Relaxed crystal structures

SrPtAs2O5 (Pmmn), relaxed in r2SCAN:
{"group": "Pmmn", "origin": 2, "cell": {"a": 5.456, "b": 6.611, "c": 7.804}, "sites": [["Sr", "2a", 0.25, 0.25, 0.0539], ["Pt", "2b", 0.25, 0.75, 0.2067], ["As", "4e", 0.25, 0.0053, 0.6509], ["O", "2a", 0.25, 0.25, 0.5504], ["O", "8g", 0.0112, 0.0327, 0.8058]]}

SrPtAs2O5 (Cm), relaxed in r2SCAN:
{"group": "Cm", "cell": {"a": 8.282, "b": 6.466, "c": 5.539, "beta": 100.83}, "sites": [["Sr", "2a", 0.601, 0, 0.55], ["Pt", "2a", -0.0048, 0, -0.0269], ["As", "4b", 0.8307, 0.2524, 0.0929], ["O", "4b", 0.6527, 0.2802, 0.8769], ["O", "2a", 0.9333, 0.5, 0.0838], ["O", "4b", 0.7939, 0.2474, 0.3788]]}

SrPtAs2O5 (Pnma), relaxed in r2SCAN:
{"group": "Pnma", "cell": {"a": 12.381, "b": 6.525, "c": 7.735}, "sites": [["Sr", "4c", 0.4453, 0.25, 0.1067], ["Pt", "4c", 0.3126, 0.25, 0.497], ["As", "8d", 0.3175, 0.5053, 0.7071], ["O", "8d", 0.1904, 0.5429, 0.7949], ["O", "4c", 0.3473, 0.75, 0.6108], ["O", "8d", 0.406, 0.4933, 0.8716]]}

SrPtAs2O5 (P21/c), relaxed in r2SCAN:
{"group": "P2_1/c", "cell": {"a": 8.343, "b": 8.825, "c": 8.003, "beta": 104.66}, "sites": [["Sr", "4e", 0.4612, 0.2751, 0.1177], ["Pt", "4e", 1.0118, 0.7531, 1.0022], ["As", "4e", 0.209, 0.938, 1.0018], ["As", "4e", 0.2079, 0.565, 0.0927], ["O", "4e", 0.1912, 0.1103, 0.0966], ["O", "4e", 0.1741, 0.3963, 0.9807], ["O", "4e", 0.408, 0.8909, 0.0823], ["O", "4e", 0.413, 0.5854, 0.1136], ["O", "4e", 0.2016, 0.0165, 0.7945]]}

SrPtAs2O5 (Pnma), relaxed in r2SCAN:
{"group": "Pnma", "cell": {"a": 11.979, "b": 6.551, "c": 7.07}, "sites": [["Sr", "4c", 0.4262, 0.75, 0.0963], ["Pt", "4c", 0.3284, 0.25, 0.3985], ["As", "8d", 0.3458, 0.5098, 0.6202], ["O", "8d", 0.2094, 0.5348, 0.6985], ["O", "4c", 0.3732, 0.75, 0.5039], ["O", "8d", 0.4316, 0.5081, 0.8073]]}

SrPtAs2O5 (Cmc21), relaxed in r2SCAN:
{"group": "Cmc2_1", "cell": {"a": 6.618, "b": 12.42, "c": 6.967}, "sites": [["Sr", "4a", 0, 0.4155, 0.11], ["Pt", "4a", 0.5, 0.3248, 0.3995], ["As", "8b", 0.2402, 0.346, 0.6196], ["O", "8b", 0.2154, 0.2151, 0.7015], ["O", "4a", 0, 0.3695, 0.4934], ["O", "8b", 0.2199, 0.437, 0.7949]]}

SrPtAs2O5 (Pnma), relaxed in r2SCAN:
{"group": "Pnma", "cell": {"a": 7.584, "b": 6.457, "c": 11.924}, "sites": [["Sr", "4c", 0.1055, 0.75, 0.4356], ["Pt", "4c", 0.4625, 0.25, 0.3294], ["As", "8d", 0.6822, 0.4978, 0.3174], ["O", "8d", 0.7696, 0.4794, 0.1831], ["O", "4c", 0.5863, 0.75, 0.3029], ["O", "8d", 0.8468, 0.5103, 0.4107]]}

SrPtAs2O5 (P21/c), relaxed in r2SCAN:
{"group": "P2_1/c", "cell": {"a": 5.316, "b": 10.109, "c": 11.195, "beta": 94.27}, "sites": [["Sr", "4e", 0.4186, 0.2, 0.4752], ["Pt", "4e", 0.9096, 0.9405, 0.1935], ["As", "4e", 0.331, 0.918, 0.2514], ["As", "4e", 0.0661, 0.6675, 0.3244], ["O", "4e", 0.5283, 0.9272, 0.1368], ["O", "4e", 0.471, 0.9867, 0.3749], ["O", "4e", 0.8737, 0.7382, 0.2102], ["O", "4e", 0.3628, 0.7433, 0.2931], ["O", "4e", 0.0095, 0.7421, 0.4534]]}

SrPtAs2O5 (Pnma), relaxed in r2SCAN:
{"group": "Pnma", "cell": {"a": 16.562, "b": 6.509, "c": 5.594}, "sites": [["Sr", "4c", 0.4511, 0.75, 0.8477], ["Pt", "4c", 0.2505, 0.25, 0.1858], ["As", "8d", 0.342, 0.5037, 0.2952], ["O", "8d", 0.3428, 0.5473, 0.5999], ["O", "4c", 0.313, 0.75, 0.1714], ["O", "8d", 0.4383, 0.4946, 0.2021]]}

BaPtAs2O5 (Pnma), relaxed in r2SCAN:
{"group": "Pnma", "cell": {"a": 12.977, "b": 6.588, "c": 7.231}, "sites": [["Ba", "4c", 0.4243, 0.75, 0.1159], ["Pt", "4c", 0.3187, 0.25, 0.4164], ["As", "8d", 0.3393, 0.5103, 0.6331], ["O", "8d", 0.2156, 0.5375, 0.7198], ["O", "4c", 0.3631, 0.75, 0.5185], ["O", "8d", 0.4232, 0.5062, 0.8085]]}

BaPtAs2O5 (Pnma), relaxed in r2SCAN:
{"group": "Pnma", "cell": {"a": 7.785, "b": 6.468, "c": 12.974}, "sites": [["Ba", "4c", 0.1413, 0.75, 0.4366], ["Pt", "4c", 0.5027, 0.25, 0.3181], ["As", "8d", 0.7174, 0.4983, 0.3098], ["O", "8d", 0.8136, 0.4777, 0.1897], ["O", "4c", 0.6241, 0.75, 0.2944], ["O", "8d", 0.8676, 0.5117, 0.4019]]}

SrPtAs2O5 (C2/c), relaxed in r2SCAN:
{"group": "C2/c", "cell": {"a": 18.487, "b": 4.45, "c": 15.019, "beta": 113.82}, "sites": [["Sr", "8f", 0.2149, 0.0046, 0.1076], ["Pt", "8f", 0.0001, 0.207, 0.6237], ["As", "8f", 0.1004, 0.4447, 0.411], ["As", "8f", 0.1008, 0.448, 0.1909], ["O", "8f", 0.0865, 0.0978, 0.4512], ["O", "8f", 0.0871, 0.1012, 0.1368], ["O", "8f", 0.1298, 0.3376, 0.3154], ["O", "8f", 0.1907, 0.4583, 0.6969], ["O", "8f", 0.1905, 0.4687, 0.9955]]}

SrPtAs2O5 (Pnma), relaxed in r2SCAN+rVV10:
{"group": "Pnma", "cell": {"a": 11.764, "b": 6.556, "c": 7.009}, "sites": [["Sr", "4c", 0.4275, 0.75, 0.0907], ["Pt", "4c", 0.3305, 0.25, 0.3888], ["As", "8d", 0.3473, 0.5102, 0.6109], ["O", "8d", 0.208, 0.5359, 0.6873], ["O", "4c", 0.3754, 0.75, 0.493], ["O", "8d", 0.4332, 0.5099, 0.8013]]}

SrPtAs2O5 (C2/c), relaxed in r2SCAN+rVV10:
{"group": "C2/c", "cell": {"a": 18.397, "b": 4.428, "c": 14.866, "beta": 113.6}, "sites": [["Sr", "8f", 0.2161, 0.0046, 0.1081], ["Pt", "8f", 0.0002, 0.2042, 0.6225], ["As", "8f", 0.1002, 0.4458, 0.4117], ["As", "8f", 0.1008, 0.4495, 0.1905], ["O", "8f", 0.0863, 0.1003, 0.454], ["O", "8f", 0.0871, 0.1041, 0.1342], ["O", "8f", 0.1283, 0.3276, 0.3148], ["O", "8f", 0.1915, 0.4556, 0.698], ["O", "8f", 0.1911, 0.4672, 0.9953]]}
